Relaxed crystal structures

Eu3(BO3)2 (R-3), relaxed in r2SCAN:
{"group": "R-3", "cell": {"a": 5.273, "c": 18.83}, "sites": [["Eu", "3a", 0, 0, 0], ["Eu", "6c", 0, 0, 0.2037], ["B", "6c", 0, 0, 0.4273], ["O", "18f", 0.0318, 0.5001, 0.2383]]}

Eu2GeO4 (P21), relaxed in r2SCAN:
{"group": "P2_1", "cell": {"a": 5.736, "b": 5.913, "c": 6.906, "beta": 109.46}, "sites": [["Eu", "2a", 0.1811, 0.76, 0.524], ["Eu", "2a", 0.295, 0.6908, 0.0701], ["Ge", "2a", 0.2543, 0.22, 0.2947], ["O", "2a", 0.4207, 0.1685, 0.5558], ["O", "2a", 0.4549, 0.2579, 0.1522], ["O", "2a", 0.0515, -0.013, 0.2121], ["O", "2a", 0.0511, 0.4512, 0.2652]]}

Eu2HfO4 (Cmce), relaxed in r2SCAN:
{"group": "Cmce", "cell": {"a": 5.724, "b": 12.418, "c": 5.881}, "sites": [["Hf", "4a", 0, 0, 0], ["Eu", "8f", 0, 0.3505, 0.014], ["O", "8e", 0.25, 0.0225, 0.25], ["O", "8f", 0, 0.1651, -0.0696]]}

Eu2HfO4 (P21/c), relaxed in r2SCAN:
{"group": "P2_1/c", "cell": {"a": 6.855, "b": 5.811, "c": 5.751, "beta": 113.67}, "sites": [["Hf", "2a", 0, 0, 0], ["Eu", "4e", 0.6975, 0.0118, 0.3283], ["O", "4e", 0.0457, 0.2197, 0.3028], ["O", "4e", 0.3266, -0.0695, 0.137]]}
